Relaxed surfaces of Ni2Pb (P63/mmc)

Miller indices refer to the conventional cell with roughly a = 4.4 Å, c = 5.5 Å. A slab's termination, or an adsorbate's site, needn't be the most stable one. Unless it was free, the lattice is the bulk crystal's, which may come from another functional.

A (11-20) slab (16 Ni and 8 Pb atoms), relaxed in RPBE with the first 12 atoms held:
24
Lattice="5.4745 0 0 0 7.7243 0 0 0 21.1095" pbc="T T F"
Ni 1.369 1.287 9.44
Pb 4.106 1.287 9.44
Ni 0 3.862 9.44
Ni 2.737 3.862 9.44
Pb 1.369 6.437 9.44
Ni 4.106 6.437 9.44
Ni 0 0 11.67
Ni 2.737 0 11.67
Pb 1.369 2.575 11.67
Ni 4.106 2.575 11.67
Ni 1.369 5.15 11.67
Pb 4.106 5.15 11.67
Pb 1.369 2.269 6.831
Pb 4.106 5.455 6.831
Ni 4.106 2.894 7.391
Ni 1.369 4.831 7.391
Ni 0 0 7.531
Ni 2.737 0 7.531
Ni 0 3.862 13.579
Ni 2.737 3.862 13.579
Ni 1.369 0.968 13.718
Ni 4.106 6.756 13.718
Pb 4.106 1.593 14.278
Pb 1.369 6.131 14.278

A (11-20) slab (16 Ni and 8 Pb atoms), relaxed in RPBE with the first 12 atoms held:
24
Lattice="5.4745 0 0 0 7.7243 0 0 0 21.1095" pbc="T T F"
Pb 1.369 2.269 5.581
Pb 4.106 5.455 5.581
Ni 4.106 2.894 6.141
Ni 1.369 4.831 6.141
Ni 0 0 6.281
Ni 2.737 0 6.281
Ni 1.369 1.287 8.19
Pb 4.106 1.287 8.19
Ni 0 3.862 8.19
Ni 2.737 3.862 8.19
Pb 1.369 6.437 8.19
Ni 4.106 6.437 8.19
Pb 1.369 2.694 10.323
Pb 4.106 5.031 10.323
Ni 4.106 2.286 10.619
Ni 1.369 5.438 10.619
Ni 0 0 10.652
Ni 2.737 0 10.652
Ni 0 3.862 12.343
Ni 2.737 3.862 12.343
Ni 1.369 1.305 12.485
Ni 4.106 6.419 12.485
Pb 4.106 1.445 13.173
Pb 1.369 6.28 13.173

A (11-20) slab with H added as an adsorbate (1 H, 32 Ni and 16 Pb atoms), relaxed in RPBE with the first 24 atoms held:
49
Lattice="5.4745 7.7243 0 -5.4745 7.7243 0 0 0 21.1095" pbc="T T F"
Pb 1.369 2.269 5.581
Pb -1.369 5.455 5.581
Pb 1.369 9.993 5.581
Pb -1.369 13.18 5.581
Ni -1.369 2.894 6.141
Ni 1.369 4.831 6.141
Ni -1.369 10.618 6.141
Ni 1.369 12.555 6.141
Ni 0 0 6.281
Ni -2.737 7.724 6.281
Ni 0 7.724 6.281
Ni 2.737 7.724 6.281
Ni -2.737 3.862 8.19
Ni 0 3.862 8.19
Ni 2.737 3.862 8.19
Pb -4.106 6.437 8.19
Ni -1.369 6.437 8.19
Pb 1.369 6.437 8.19
Ni 4.106 6.437 8.19
Ni -4.106 9.012 8.19
Pb -1.369 9.012 8.19
Ni 1.369 9.012 8.19
Pb 4.106 9.012 8.19
Ni 0 11.586 8.19
Pb 1.369 2.732 10.291
Pb -1.36 5.065 10.349
Pb 1.369 10.482 10.285
Pb -1.377 12.79 10.349
Ni -1.365 2.341 10.594
Ni 1.369 5.505 10.65
Ni -1.372 10.066 10.594
Ni 0.012 7.781 10.679
Ni 2.725 7.781 10.679
Ni 1.369 13.255 10.669
Ni 0.015 0.083 10.751
Ni -2.752 7.808 10.751
Ni 0.032 11.626 12.342
Ni 2.705 11.626 12.342
Ni 0.03 3.864 12.411
Ni 2.707 3.864 12.411
Ni -1.349 6.457 12.498
Ni 4.086 6.457 12.498
Ni 1.369 9.18 12.479
Ni -4.106 9.244 12.567
H 1.369 3.124 13.226
Pb -4.106 6.389 13.21
Pb 1.369 6.392 13.191
Pb -1.324 9.199 13.155
Pb 4.061 9.199 13.155

A (11-20) slab (32 Ni and 16 Pb atoms), relaxed in RPBE with the first 24 atoms held:
48
Lattice="5.4745 7.7243 0 -5.4745 7.7243 0 0 0 21.1095" pbc="T T F"
Pb 1.369 2.269 5.581
Pb -1.369 5.455 5.581
Pb 1.369 9.993 5.581
Pb -1.369 13.18 5.581
Ni -1.369 2.894 6.141
Ni 1.369 4.831 6.141
Ni -1.369 10.618 6.141
Ni 1.369 12.555 6.141
Ni 0 0 6.281
Ni -2.737 7.724 6.281
Ni 0 7.724 6.281
Ni 2.737 7.724 6.281
Ni -2.737 3.862 8.19
Ni 0 3.862 8.19
Ni 2.737 3.862 8.19
Pb -4.106 6.437 8.19
Ni -1.369 6.437 8.19
Pb 1.369 6.437 8.19
Ni 4.106 6.437 8.19
Ni -4.106 9.012 8.19
Pb -1.369 9.012 8.19
Ni 1.369 9.012 8.19
Pb 4.106 9.012 8.19
Ni 0 11.586 8.19
Pb 1.369 2.703 10.32
Pb -1.369 5.039 10.328
Pb 1.369 10.433 10.315
Pb -1.368 12.763 10.328
Ni 0.001 0.013 10.65
Ni -1.37 2.293 10.618
Ni 1.369 5.458 10.638
Ni -2.738 7.738 10.65
Ni -1.367 10.018 10.618
Ni 1.369 13.189 10.644
Ni 0.004 7.738 10.661
Ni 2.733 7.738 10.661
Ni 0.006 3.869 12.342
Ni 2.732 3.869 12.342
Ni 0.007 11.591 12.344
Ni 2.73 11.591 12.344
Ni -1.375 6.442 12.482
Ni 4.112 6.442 12.482
Ni -4.106 9.033 12.48
Ni 1.369 9.056 12.483
Pb -4.106 6.282 13.201
Pb 1.369 6.295 13.189
Pb -1.37 9.183 13.177
Pb 4.107 9.183 13.177

A (11-20) slab with S added as an adsorbate (32 Ni, 16 Pb and 1 S atoms), relaxed in RPBE with the first 24 atoms held:
49
Lattice="5.4745 7.7243 0 -5.4745 7.7243 0 0 0 21.1095" pbc="T T F"
Pb 1.369 2.269 5.581
Pb -1.369 5.455 5.581
Pb 1.369 9.993 5.581
Pb -1.369 13.18 5.581
Ni -1.369 2.894 6.141
Ni 1.369 4.831 6.141
Ni -1.369 10.618 6.141
Ni 1.369 12.555 6.141
Ni 0 0 6.281
Ni -2.737 7.724 6.281
Ni 0 7.724 6.281
Ni 2.737 7.724 6.281
Ni -2.737 3.862 8.19
Ni 0 3.862 8.19
Ni 2.737 3.862 8.19
Pb -4.106 6.437 8.19
Ni -1.369 6.437 8.19
Pb 1.369 6.437 8.19
Ni 4.106 6.437 8.19
Ni -4.106 9.012 8.19
Pb -1.369 9.012 8.19
Ni 1.369 9.012 8.19
Pb 4.106 9.012 8.19
Ni 0 11.586 8.19
Ni 0.008 0.037 10.149
Ni -2.746 7.761 10.149
Pb 1.369 10.634 10.223
Pb 1.369 2.495 10.382
Ni 1.369 5.073 10.425
Pb -1.373 4.978 10.542
Ni 0.04 7.434 10.494
Ni 2.697 7.434 10.494
Pb -1.364 12.703 10.542
Ni -4.106 5.935 11.201
Ni -1.205 9.347 11.307
Ni 3.942 9.347 11.307
Ni 1.369 8.998 12.151
Ni -1.938 7.078 12.274
Ni 4.675 7.078 12.274
Ni -4.106 8.303 12.343
Ni 0.067 11.374 12.408
Ni 2.671 11.374 12.408
Ni -0.061 3.391 12.469
Ni -2.676 11.116 12.469
Pb 1.369 6.324 12.845
S 1.369 2.31 13.728
Pb 1.369 13.469 13.822
Pb -0.928 9.208 13.92
Pb 3.665 9.208 13.92

A (11-20) slab (32 Ni and 16 Pb atoms), relaxed in RPBE with the first 24 atoms held:
48
Lattice="5.4745 7.7243 0 -5.4745 7.7243 0 0 0 21.1095" pbc="T T F"
Pb 1.369 2.269 5.581
Pb -1.369 5.455 5.581
Pb 1.369 9.993 5.581
Pb -1.369 13.18 5.581
Ni -1.369 2.894 6.141
Ni 1.369 4.831 6.141
Ni -1.369 10.618 6.141
Ni 1.369 12.555 6.141
Ni 0 0 6.281
Ni -2.737 7.724 6.281
Ni 0 7.724 6.281
Ni 2.737 7.724 6.281
Ni -2.737 3.862 8.19
Ni 0 3.862 8.19
Ni 2.737 3.862 8.19
Pb -4.106 6.437 8.19
Ni -1.369 6.437 8.19
Pb 1.369 6.437 8.19
Ni 4.106 6.437 8.19
Ni -4.106 9.012 8.19
Pb -1.369 9.012 8.19
Ni 1.369 9.012 8.19
Pb 4.106 9.012 8.19
Ni 0 11.586 8.19
Ni -2.731 7.707 10.125
Ni -0.007 15.431 10.125
Pb 1.369 10.51 10.275
Ni 1.369 5.102 10.41
Pb 1.369 2.469 10.458
Pb -1.413 4.996 10.463
Ni 0.017 7.518 10.503
Ni 2.721 7.518 10.503
Pb -1.324 12.72 10.463
Ni -4.106 5.845 11.159
Ni -1.378 9.428 11.275
Ni 4.115 9.428 11.275
Ni -4.106 8.155 12.2
Ni -0.036 3.683 12.323
Ni -1.914 7.059 12.271
Ni 4.651 7.059 12.271
Ni 1.369 9 12.344
Ni -2.701 11.407 12.323
Ni 0.045 11.4 12.398
Ni 2.692 11.4 12.398
Pb 1.369 6.313 12.841
Pb -1.09 9.302 13.849
Pb 3.827 9.302 13.849
Pb 1.369 13.484 13.805

A (11-20) slab with H added as an adsorbate (1 H, 32 Ni and 16 Pb atoms), relaxed in RPBE with the first 24 atoms held:
49
Lattice="5.4745 7.7243 0 -5.4745 7.7243 0 0 0 21.1095" pbc="T T F"
Pb 1.369 2.269 5.581
Pb -1.369 5.455 5.581
Pb 1.369 9.993 5.581
Pb -1.369 13.18 5.581
Ni -1.369 2.894 6.141
Ni 1.369 4.831 6.141
Ni -1.369 10.618 6.141
Ni 1.369 12.555 6.141
Ni 0 0 6.281
Ni -2.737 7.724 6.281
Ni 0 7.724 6.281
Ni 2.737 7.724 6.281
Ni -2.737 3.862 8.19
Ni 0 3.862 8.19
Ni 2.737 3.862 8.19
Pb -4.106 6.437 8.19
Ni -1.369 6.437 8.19
Pb 1.369 6.437 8.19
Ni 4.106 6.437 8.19
Ni -4.106 9.012 8.19
Pb -1.369 9.012 8.19
Ni 1.369 9.012 8.19
Pb 4.106 9.012 8.19
Ni 0 11.586 8.19
Ni -2.71 7.696 10.139
Ni 5.447 7.696 10.139
Pb 1.369 10.58 10.239
Ni 1.369 5.045 10.359
Pb 1.369 2.415 10.467
Pb -1.423 4.939 10.481
Ni 0.02 7.429 10.522
Ni 2.717 7.429 10.522
Pb -1.315 12.664 10.481
Ni -4.106 5.836 11.164
Ni -1.257 9.336 11.349
Ni 3.994 9.336 11.349
Ni 1.369 8.936 12.186
Ni 0.024 3.681 12.321
Ni -1.914 6.992 12.286
Ni 4.651 6.992 12.286
Ni -4.106 8.138 12.251
Ni -2.761 11.405 12.321
Ni 0.039 11.235 12.476
Ni 2.699 11.235 12.476
Pb 1.369 6.259 12.836
H 1.369 10.376 13.169
Pb 1.369 13.447 13.813
Pb -0.831 1.608 13.881
Pb -1.906 9.333 13.881

A (11-20) slab with H added as an adsorbate (1 H, 32 Ni and 16 Pb atoms), relaxed in RPBE with the first 24 atoms held:
49
Lattice="5.4745 7.7243 0 -5.4745 7.7243 0 0 0 21.1095" pbc="T T F"
Pb 1.369 2.269 5.581
Pb -1.369 5.455 5.581
Pb 1.369 9.993 5.581
Pb -1.369 13.18 5.581
Ni -1.369 2.894 6.141
Ni 1.369 4.831 6.141
Ni -1.369 10.618 6.141
Ni 1.369 12.555 6.141
Ni 0 0 6.281
Ni -2.737 7.724 6.281
Ni 0 7.724 6.281
Ni 2.737 7.724 6.281
Ni -2.737 3.862 8.19
Ni 0 3.862 8.19
Ni 2.737 3.862 8.19
Pb -4.106 6.437 8.19
Ni -1.369 6.437 8.19
Pb 1.369 6.437 8.19
Ni 4.106 6.437 8.19
Ni -4.106 9.012 8.19
Pb -1.369 9.012 8.19
Ni 1.369 9.012 8.19
Pb 4.106 9.012 8.19
Ni 0 11.586 8.19
Ni -2.732 7.729 10.12
Ni 5.469 7.729 10.12
Pb 1.369 10.564 10.25
Pb 1.369 2.505 10.408
Ni 1.369 5.135 10.405
Pb -1.373 4.978 10.531
Ni 0.025 7.496 10.516
Ni 2.712 7.496 10.516
Pb -1.364 12.703 10.531
Ni -4.106 5.887 11.16
Ni -1.32 9.426 11.253
Ni 4.058 9.426 11.253
Ni -4.106 8.235 12.196
Ni -1.93 7.092 12.261
Ni 4.667 7.092 12.261
Ni 1.369 9.047 12.294
Ni 0.058 11.391 12.407
Ni 2.679 11.391 12.407
Ni 0.045 3.522 12.457
Ni -2.782 11.246 12.457
Pb 1.369 6.354 12.856
H 1.369 3.309 13.385
Pb 1.369 13.51 13.796
Pb -1.134 9.318 13.853
Pb 3.871 9.318 13.853

A (11-20) slab with H added as an adsorbate (1 H, 32 Ni and 16 Pb atoms), relaxed in RPBE with the first 24 atoms held:
49
Lattice="5.4745 7.7243 0 -5.4745 7.7243 0 0 0 21.1095" pbc="T T F"
Pb 1.369 2.269 5.581
Pb -1.369 5.455 5.581
Pb 1.369 9.993 5.581
Pb -1.369 13.18 5.581
Ni -1.369 2.894 6.141
Ni 1.369 4.831 6.141
Ni -1.369 10.618 6.141
Ni 1.369 12.555 6.141
Ni 0 0 6.281
Ni -2.737 7.724 6.281
Ni 0 7.724 6.281
Ni 2.737 7.724 6.281
Ni -2.737 3.862 8.19
Ni 0 3.862 8.19
Ni 2.737 3.862 8.19
Pb -4.106 6.437 8.19
Ni -1.369 6.437 8.19
Pb 1.369 6.437 8.19
Ni 4.106 6.437 8.19
Ni -4.106 9.012 8.19
Pb -1.369 9.012 8.19
Ni 1.369 9.012 8.19
Pb 4.106 9.012 8.19
Ni 0 11.586 8.19
Ni -2.825 7.758 10.132
Ni 0.012 15.411 10.131
Ni 2.867 7.549 10.31
Ni -0.098 7.65 10.401
Pb -1.324 12.629 10.368
Pb 1.299 2.573 10.455
Pb -1.46 5.069 10.48
Ni 1.267 5.302 10.496
Pb 1.471 10.19 10.515
Ni -1.554 9.723 11.082
Ni -4.09 5.822 11.18
Ni 4.169 9.447 11.279
Ni 4.584 6.894 12.23
Ni -1.834 7.336 12.24
Ni -4.207 8.119 12.254
Ni -0.03 3.761 12.397
Ni 2.565 4.089 12.41
Ni 2.815 11.427 12.38
Ni -0.058 11.472 12.361
Ni 0.166 8.894 12.555
Pb 1.784 6.8 12.769
H 1.263 4 13.373
Pb -0.867 1.571 13.845
Pb -2.147 9.609 13.79
Pb 1.364 13.442 13.817

A (11-20) slab (32 Ni and 16 Pb atoms), relaxed in RPBE with the first 24 atoms held:
48
Lattice="5.4745 7.7243 0 -5.4745 7.7243 0 0 0 21.1095" pbc="T T F"
Pb 1.369 2.269 5.581
Pb -1.369 5.455 5.581
Pb 1.369 9.993 5.581
Pb -1.369 13.18 5.581
Ni -1.369 2.894 6.141
Ni 1.369 4.831 6.141
Ni -1.369 10.618 6.141
Ni 1.369 12.555 6.141
Ni 0 0 6.281
Ni -2.737 7.724 6.281
Ni 0 7.724 6.281
Ni 2.737 7.724 6.281
Ni -2.737 3.862 8.19
Ni 0 3.862 8.19
Ni 2.737 3.862 8.19
Pb -4.106 6.437 8.19
Ni -1.369 6.437 8.19
Pb 1.369 6.437 8.19
Ni 4.106 6.437 8.19
Ni -4.106 9.012 8.19
Pb -1.369 9.012 8.19
Ni 1.369 9.012 8.19
Pb 4.106 9.012 8.19
Ni 0 11.586 8.19
Ni -2.831 7.753 10.14
Ni 0.002 15.395 10.14
Pb -1.485 5.04 10.445
Ni 1.272 5.208 10.445
Ni 2.84 7.521 10.363
Ni -0.109 7.593 10.4
Pb -1.257 12.646 10.363
Pb 1.335 2.528 10.462
Pb 1.482 10.122 10.561
Ni -1.487 9.689 11.058
Ni -4.08 5.845 11.234
Ni 4.17 9.453 11.257
Ni 4.55 6.934 12.25
Ni -0.004 3.801 12.305
Ni 2.645 4.049 12.302
Ni -1.867 7.28 12.251
Ni -4.229 8.141 12.277
Ni -0.041 11.431 12.37
Ni 2.809 11.463 12.39
Ni 0.159 8.795 12.576
Pb 1.608 6.572 12.779
Pb -2.168 9.6 13.747
Pb -0.925 1.631 13.82
Pb 1.295 13.443 13.851

A (11-20) slab with S added as an adsorbate (32 Ni, 16 Pb and 1 S atoms), relaxed in RPBE with the first 24 atoms held:
49
Lattice="5.4745 7.7243 0 -5.4745 7.7243 0 0 0 21.1095" pbc="T T F"
Pb 1.369 2.269 5.581
Pb -1.369 5.455 5.581
Pb 1.369 9.993 5.581
Pb -1.369 13.18 5.581
Ni -1.369 2.894 6.141
Ni 1.369 4.831 6.141
Ni -1.369 10.618 6.141
Ni 1.369 12.555 6.141
Ni 0 0 6.281
Ni -2.737 7.724 6.281
Ni 0 7.724 6.281
Ni 2.737 7.724 6.281
Ni -2.737 3.862 8.19
Ni 0 3.862 8.19
Ni 2.737 3.862 8.19
Pb -4.106 6.437 8.19
Ni -1.369 6.437 8.19
Pb 1.369 6.437 8.19
Ni 4.106 6.437 8.19
Ni -4.106 9.012 8.19
Pb -1.369 9.012 8.19
Ni 1.369 9.012 8.19
Pb 4.106 9.012 8.19
Ni 0 11.586 8.19
Ni -5.456 7.744 10.153
Ni -2.871 7.935 10.185
Pb 1.345 2.891 10.274
Pb -1.174 12.759 10.392
Ni 2.763 7.517 10.511
Ni -0.129 7.905 10.463
Pb 1.552 10.239 10.467
Ni -1.425 10.076 10.614
Pb -1.657 5.33 10.687
Ni 1.032 5.586 10.694
Ni 4.171 9.529 11.239
Ni -3.995 6.358 11.698
Ni -4.425 8.798 12.197
Ni -0.044 3.752 12.279
Ni 4.6 7.21 12.331
Ni -1.949 8.194 12.335
Ni 2.776 5.608 12.462
Ni -0.041 9.825 12.632
Ni 2.648 11.47 12.551
Ni -0.19 12.557 12.904
Pb 0.693 7.192 12.986
Pb -2.667 10.74 13.342
Pb -1.236 1.801 13.891
S 1.054 11.131 13.988
Pb -4.209 6.841 14.251

A (11-20) slab with S added as an adsorbate (32 Ni, 16 Pb and 1 S atoms), relaxed in RPBE with the first 24 atoms held:
49
Lattice="5.4745 7.7243 0 -5.4745 7.7243 0 0 0 21.1095" pbc="T T F"
Pb 1.369 2.269 5.581
Pb -1.369 5.455 5.581
Pb 1.369 9.993 5.581
Pb -1.369 13.18 5.581
Ni -1.369 2.894 6.141
Ni 1.369 4.831 6.141
Ni -1.369 10.618 6.141
Ni 1.369 12.555 6.141
Ni 0 0 6.281
Ni -2.737 7.724 6.281
Ni 0 7.724 6.281
Ni 2.737 7.724 6.281
Ni -2.737 3.862 8.19
Ni 0 3.862 8.19
Ni 2.737 3.862 8.19
Pb -4.106 6.437 8.19
Ni -1.369 6.437 8.19
Pb 1.369 6.437 8.19
Ni 4.106 6.437 8.19
Ni -4.106 9.012 8.19
Pb -1.369 9.012 8.19
Ni 1.369 9.012 8.19
Pb 4.106 9.012 8.19
Ni 0 11.586 8.19
Ni -2.851 7.82 10.138
Ni -0.02 15.329 10.14
Pb -1.278 12.632 10.312
Pb -1.493 5.029 10.438
Ni 2.806 7.482 10.411
Ni -0.086 7.638 10.375
Pb 1.363 2.565 10.486
Ni 1.3 5.235 10.479
Pb 1.518 10.116 10.584
Ni -1.369 9.87 10.859
Ni -4.011 5.89 11.296
Ni 4.258 9.321 11.353
Ni -1.866 7.39 12.208
Ni 0.026 3.81 12.342
Ni 4.524 6.814 12.297
Ni -4.345 8.155 12.273
Ni -2.524 3.598 12.411
Ni 2.725 4.55 12.533
Ni 0.033 11.627 12.467
Ni 0.031 8.956 12.571
Pb 0.85 6.465 12.894
Pb -2.392 9.732 13.594
S -1.109 12.975 13.805
Pb -0.907 1.672 13.919
Pb -3.434 5.721 13.893

A (11-20) slab (32 Ni and 16 Pb atoms), relaxed in RPBE with the first 24 atoms held:
48
Lattice="5.4745 7.7243 0 -5.4745 7.7243 0 0 0 21.1095" pbc="T T F"
Pb 1.369 2.269 5.581
Pb -1.369 5.455 5.581
Pb 1.369 9.993 5.581
Pb -1.369 13.18 5.581
Ni -1.369 2.894 6.141
Ni 1.369 4.831 6.141
Ni -1.369 10.618 6.141
Ni 1.369 12.555 6.141
Ni 0 0 6.281
Ni -2.737 7.724 6.281
Ni 0 7.724 6.281
Ni 2.737 7.724 6.281
Ni -2.737 3.862 8.19
Ni 0 3.862 8.19
Ni 2.737 3.862 8.19
Pb -4.106 6.437 8.19
Ni -1.369 6.437 8.19
Pb 1.369 6.437 8.19
Ni 4.106 6.437 8.19
Ni -4.106 9.012 8.19
Pb -1.369 9.012 8.19
Ni 1.369 9.012 8.19
Pb 4.106 9.012 8.19
Ni 0 11.586 8.19
Ni -5.443 7.754 10.17
Ni -2.893 7.976 10.246
Pb 1.359 2.956 10.253
Pb 1.587 10.406 10.396
Pb -1.263 12.906 10.426
Ni 2.67 7.706 10.458
Ni -0.149 8.053 10.47
Ni -1.42 10.254 10.471
Ni 0.941 5.774 10.734
Ni -1.179 1.996 10.982
Pb -1.682 5.487 10.974
Ni -4.13 6.49 11.83
Ni 4.416 7.466 12.334
Ni -1.912 8.547 12.314
Ni -4.479 8.941 12.254
Ni 0.396 3.934 12.404
Ni 2.611 5.721 12.493
Ni -0.056 10.264 12.495
Ni 1.881 11.881 12.524
Ni -0.411 12.725 12.9
Pb 0.935 7.736 12.957
Pb -2.607 10.917 13.441
Pb 3.824 9.98 13.554
Pb -4.64 7.003 14.334
